Relaxed crystal structures

SrNiTeO6 (P6322), relaxed in r2SCAN+U:
{"group": "P6_322", "cell": {"a": 5.007, "c": 10.935}, "sites": [["Sr", "2a", 0, 0, 0], ["Ni", "2c", "1/3", "2/3", 0.25], ["Te", "2d", "2/3", "1/3", 0.25], ["O", "12i", 0.3728, 0.9919, 0.1523]]}

SrNiWO6 (P312), relaxed in r2SCAN+U:
{"group": "P312", "cell": {"a": 5.033, "c": 5.377}, "sites": [["Sr", "1a", 0, 0, 0], ["Ni", "1d", "1/3", "2/3", 0.5], ["W", "1f", "2/3", "1/3", 0.5], ["O", "6l", 0.3801, 0.9933, 0.3025]]}

SrNiRuO6 (P312), relaxed in r2SCAN+U:
{"group": "P312", "cell": {"a": 5, "c": 5.373}, "sites": [["Sr", "1a", 0, 0, 0], ["Ni", "1d", "1/3", "2/3", 0.5], ["Ru", "1f", "2/3", "1/3", 0.5], ["O", "6l", 0.3786, 0.9931, 0.3045]]}

SrNiTeO6 (P63), relaxed in r2SCAN+U:
{"group": "P6_3", "cell": {"a": 5.015, "c": 11.445}, "sites": [["Sr", "2b", "1/3", "2/3", 0], ["Ni", "2b", "1/3", "2/3", 0.2736], ["Te", "2a", 0, 0, 0.2675], ["O", "6c", 0.045, 0.6995, 0.1783], ["O", "6c", 0.0525, 0.3374, 0.3655]]}

SrNiOsO6 (P312), relaxed in r2SCAN+U:
{"group": "P312", "cell": {"a": 5.195, "c": 5.232}, "sites": [["Sr", "1a", 0, 0, 0], ["Ni", "1d", "1/3", "2/3", 0.5], ["Os", "1f", "2/3", "1/3", 0.5], ["O", "6l", 0.3937, 1.024, 0.2984]]}
